Relaxed crystal structures

RbLiS (P4/nmm), relaxed in HSE06:
{"group": "P4/nmm", "origin": 2, "cell": {"a": 4.409, "c": 7.277}, "sites": [["Rb", "2c", 0.25, 0.25, 0.3376], ["Li", "2a", 0.75, 0.25, 0], ["S", "2c", 0.25, 0.25, 0.8258]]}

NaAuS (Cmcm), relaxed in HSE06:
{"group": "Cmcm", "cell": {"a": 5.544, "b": 6.976, "c": 7.448}, "sites": [["Na", "4c", 0, 0.6132, 0.25], ["Au", "4a", 0, 0, 0], ["S", "4c", 0, 0.1962, 0.25]]}

LiAgS (F-43m), relaxed in HSE06:
{"group": "F-43m", "cell": {"a": 5.99}, "sites": [["S", "4a", 0, 0, 0], ["Ag", "4c", 0.25, 0.25, 0.25], ["Li", "4d", 0.75, 0.75, 0.75]]}

KAgS (Cmcm), relaxed in HSE06:
{"group": "Cmcm", "cell": {"a": 6.456, "b": 8.145, "c": 6.33}, "sites": [["K", "4c", 0, 0.6314, 0.25], ["Ag", "4a", 0, 0, 0], ["S", "4c", 0, 0.2169, 0.25]]}
